Relaxed structures from a DFT study of Ag at the Σ9 (111)/(-1-15)[1-10] asymmetric tilt grain boundary in fcc Cu

They can include metastable forms and reference structures, such as a clean host or a free molecule. Learned potentials proposed many of the starting structures, and made any amorphous part.

A bicrystal and its third vector (Cu216), relaxed in r2SCAN:
216
Lattice="7.5851 0 0 0 13.1378 0 0 6.1468 25.0538" pbc="T T T"
Cu 1.896 10.55 0.314
Cu 4.425 10.55 0.314
Cu 6.953 10.55 0.314
Cu 0.632 3.901 0.611
Cu 3.16 3.901 0.611
Cu 5.689 3.901 0.611
Cu 0.632 8.397 0.719
Cu 3.16 8.397 0.719
Cu 5.689 8.397 0.719
Cu 0.632 12.744 0.746
Cu 3.16 12.744 0.746
Cu 5.689 12.744 0.746
Cu 1.896 1.789 0.836
Cu 4.425 1.789 0.836
Cu 6.953 1.789 0.836
Cu 1.896 6.117 0.781
Cu 4.425 6.117 0.781
Cu 6.953 6.117 0.781
Cu 0.632 9.894 2.626
Cu 3.16 9.894 2.626
Cu 5.689 9.894 2.626
Cu 1.896 12.026 2.742
Cu 4.425 12.026 2.742
Cu 6.953 12.026 2.742
Cu 0.632 1.078 2.837
Cu 3.16 1.078 2.837
Cu 5.689 1.078 2.837
Cu 1.896 3.289 2.792
Cu 4.425 3.289 2.792
Cu 6.953 3.289 2.792
Cu 0.632 5.439 2.807
Cu 3.16 5.439 2.807
Cu 5.689 5.439 2.807
Cu 1.896 7.661 2.763
Cu 4.425 7.661 2.763
Cu 6.953 7.661 2.763
Cu 1.896 9.143 4.749
Cu 4.425 9.143 4.749
Cu 6.953 9.143 4.749
Cu 0.632 6.931 4.821
Cu 3.16 6.931 4.821
Cu 5.689 6.931 4.821
Cu 0.632 11.31 4.785
Cu 3.16 11.31 4.785
Cu 5.689 11.31 4.785
Cu 1.896 13.497 4.849
Cu 4.425 13.497 4.849
Cu 6.953 13.497 4.849
Cu 0.632 2.554 4.871
Cu 3.16 2.554 4.871
Cu 5.689 2.554 4.871
Cu 1.896 4.731 4.884
Cu 4.425 4.731 4.884
Cu 6.953 4.731 4.884
Cu 0.632 8.407 6.834
Cu 3.16 8.407 6.834
Cu 5.689 8.407 6.834
Cu 1.896 10.583 6.847
Cu 4.425 10.583 6.847
Cu 6.953 10.583 6.847
Cu 1.896 1.828 6.933
Cu 4.425 1.828 6.933
Cu 6.953 1.828 6.933
Cu 1.896 6.207 6.898
Cu 4.425 6.207 6.898
Cu 6.953 6.207 6.898
Cu 0.632 12.779 6.87
Cu 3.16 12.779 6.87
Cu 5.689 12.779 6.87
Cu 0.632 3.995 6.969
Cu 3.16 3.995 6.969
Cu 5.689 3.995 6.969
Cu 1.896 7.699 8.912
Cu 4.425 7.699 8.912
Cu 6.953 7.699 8.912
Cu 0.632 9.849 8.926
Cu 3.16 9.849 8.926
Cu 5.689 9.849 8.926
Cu 1.896 12.06 8.881
Cu 4.425 12.06 8.881
Cu 6.953 12.06 8.881
Cu 0.632 5.476 8.956
Cu 3.16 5.476 8.956
Cu 5.689 5.476 8.956
Cu 0.632 14.25 8.976
Cu 3.16 14.25 8.976
Cu 5.689 14.25 8.976
Cu 1.896 3.243 9.092
Cu 4.425 3.243 9.092
Cu 6.953 3.243 9.092
Cu 0.632 7.02 10.938
Cu 3.16 7.02 10.938
Cu 5.689 7.02 10.938
Cu 0.632 11.348 10.883
Cu 3.16 11.348 10.883
Cu 5.689 11.348 10.883
Cu 1.896 4.741 10.999
Cu 4.425 4.741 10.999
Cu 6.953 4.741 10.999
Cu 1.896 13.532 10.973
Cu 4.425 13.532 10.973
Cu 6.953 13.532 10.973
Cu 1.896 9.237 11.107
Cu 4.425 9.237 11.107
Cu 6.953 9.237 11.107
Cu 0.632 15.726 11.404
Cu 3.16 15.726 11.404
Cu 5.689 15.726 11.404
Cu 0.632 5.558 12.9
Cu 3.16 5.558 12.9
Cu 5.689 5.558 12.9
Cu 1.896 11.871 12.876
Cu 4.425 11.871 12.876
Cu 6.953 11.871 12.876
Cu 1.896 7.732 13.011
Cu 4.425 7.732 13.011
Cu 6.953 7.732 13.011
Cu 1.896 14.368 13.223
Cu 4.425 14.368 13.223
Cu 6.953 14.368 13.223
Cu 0.632 9.857 13.542
Cu 3.16 9.857 13.542
Cu 5.689 9.857 13.542
Cu 1.896 3.613 13.71
Cu 4.425 3.613 13.71
Cu 6.953 3.613 13.71
Cu 0.632 12.756 14.727
Cu 3.16 12.756 14.727
Cu 5.689 12.756 14.727
Cu 1.896 6.118 14.876
Cu 4.425 6.118 14.876
Cu 6.953 6.118 14.876
Cu 1.896 8.516 15.319
Cu 4.425 8.516 15.319
Cu 6.953 8.516 15.319
Cu 0.632 15.143 15.268
Cu 3.16 15.143 15.268
Cu 5.689 15.143 15.268
Cu 1.896 10.904 15.753
Cu 4.425 10.904 15.753
Cu 6.953 10.904 15.753
Cu 0.632 4.336 15.939
Cu 3.16 4.336 15.939
Cu 5.689 4.336 15.939
Cu 1.896 13.442 16.719
Cu 4.425 13.442 16.719
Cu 6.953 13.442 16.719
Cu 0.632 6.892 16.834
Cu 3.16 6.892 16.834
Cu 5.689 6.892 16.834
Cu 0.632 9.289 17.351
Cu 3.16 9.289 17.351
Cu 5.689 9.289 17.351
Cu 1.896 15.836 17.36
Cu 4.425 15.836 17.36
Cu 6.953 15.836 17.36
Cu 0.632 11.66 17.893
Cu 3.16 11.66 17.893
Cu 5.689 11.66 17.893
Cu 1.896 5.119 18.007
Cu 4.425 5.119 18.007
Cu 6.953 5.119 18.007
Cu 0.632 14.165 18.765
Cu 3.16 14.165 18.765
Cu 5.689 14.165 18.765
Cu 1.896 7.625 18.879
Cu 4.425 7.625 18.879
Cu 6.953 7.625 18.879
Cu 1.896 9.996 19.421
Cu 4.425 9.996 19.421
Cu 6.953 9.996 19.421
Cu 0.632 16.586 19.412
Cu 3.16 16.586 19.412
Cu 5.689 16.586 19.412
Cu 1.896 12.393 19.939
Cu 4.425 12.393 19.939
Cu 6.953 12.393 19.939
Cu 0.632 5.843 20.053
Cu 3.16 5.843 20.053
Cu 5.689 5.843 20.053
Cu 1.896 14.949 20.833
Cu 4.425 14.949 20.833
Cu 6.953 14.949 20.833
Cu 0.632 8.381 21.019
Cu 3.16 8.381 21.019
Cu 5.689 8.381 21.019
Cu 0.632 10.768 21.453
Cu 3.16 10.768 21.453
Cu 5.689 10.768 21.453
Cu 1.896 17.279 21.504
Cu 4.425 17.279 21.504
Cu 6.953 17.279 21.504
Cu 0.632 13.167 21.896
Cu 3.16 13.167 21.896
Cu 5.689 13.167 21.896
Cu 1.896 6.528 22.046
Cu 4.425 6.528 22.046
Cu 6.953 6.528 22.046
Cu 0.632 15.671 23.063
Cu 3.16 15.671 23.063
Cu 5.689 15.671 23.063
Cu 1.896 9.427 23.231
Cu 4.425 9.427 23.231
Cu 6.953 9.427 23.231
Cu 0.632 18.055 23.549
Cu 3.16 18.055 23.549
Cu 5.689 18.055 23.549
Cu 0.632 11.553 23.761
Cu 3.16 11.553 23.761
Cu 5.689 11.553 23.761
Cu 0.632 7.413 23.896
Cu 3.16 7.413 23.896
Cu 5.689 7.413 23.896
Cu 1.896 13.727 23.872
Cu 4.425 13.727 23.872
Cu 6.953 13.727 23.872

A bicrystal and its third vector (Cu72), relaxed in r2SCAN:
72
Lattice="2.5284 0 0 0 13.1378 0.015 0 6.1753 25.0263" pbc="T T T"
Cu 1.896 10.558 0.32
Cu 0.632 3.908 0.616
Cu 0.632 8.405 0.715
Cu 0.632 12.752 0.742
Cu 1.896 1.798 0.827
Cu 1.896 6.123 0.781
Cu 0.632 9.903 2.622
Cu 1.896 12.034 2.738
Cu 0.632 1.086 2.829
Cu 1.896 3.295 2.789
Cu 0.632 5.446 2.805
Cu 1.896 7.669 2.757
Cu 1.896 9.156 4.741
Cu 0.632 6.943 4.814
Cu 0.632 11.323 4.78
Cu 1.896 13.509 4.841
Cu 0.632 2.565 4.863
Cu 1.896 4.742 4.88
Cu 0.632 8.423 6.823
Cu 1.896 10.599 6.839
Cu 1.896 1.842 6.923
Cu 1.896 6.222 6.888
Cu 0.632 12.793 6.861
Cu 0.632 4.009 6.961
Cu 0.632 5.495 8.945
Cu 1.896 7.719 8.897
Cu 0.632 9.869 8.913
Cu 1.896 12.079 8.873
Cu 0.632 14.268 8.964
Cu 1.896 3.262 9.08
Cu 0.632 7.041 10.922
Cu 0.632 11.366 10.875
Cu 1.896 4.76 10.987
Cu 1.896 13.55 10.96
Cu 1.896 9.256 11.086
Cu 0.632 15.745 11.382
Cu 0.632 5.589 12.884
Cu 1.896 11.905 12.865
Cu 1.896 7.762 12.994
Cu 1.896 14.4 13.206
Cu 0.632 9.888 13.516
Cu 1.896 3.645 13.687
Cu 0.632 12.796 14.711
Cu 1.896 6.155 14.857
Cu 0.632 15.181 15.249
Cu 1.896 8.555 15.298
Cu 1.896 10.942 15.731
Cu 0.632 4.373 15.915
Cu 1.896 13.484 16.699
Cu 0.632 6.932 16.811
Cu 0.632 9.33 17.327
Cu 1.896 15.877 17.337
Cu 0.632 11.701 17.869
Cu 1.896 5.159 17.979
Cu 0.632 14.209 18.742
Cu 1.896 7.667 18.853
Cu 1.896 10.039 19.394
Cu 0.632 16.629 19.385
Cu 1.896 12.436 19.911
Cu 0.632 5.884 20.022
Cu 1.896 14.995 20.807
Cu 0.632 8.426 20.99
Cu 0.632 10.813 21.424
Cu 1.896 17.325 21.473
Cu 0.632 13.213 21.865
Cu 1.896 6.573 22.01
Cu 0.632 15.723 23.035
Cu 1.896 9.48 23.206
Cu 0.632 18.106 23.515
Cu 0.632 11.607 23.728
Cu 1.896 13.779 23.838
Cu 0.632 7.464 23.856
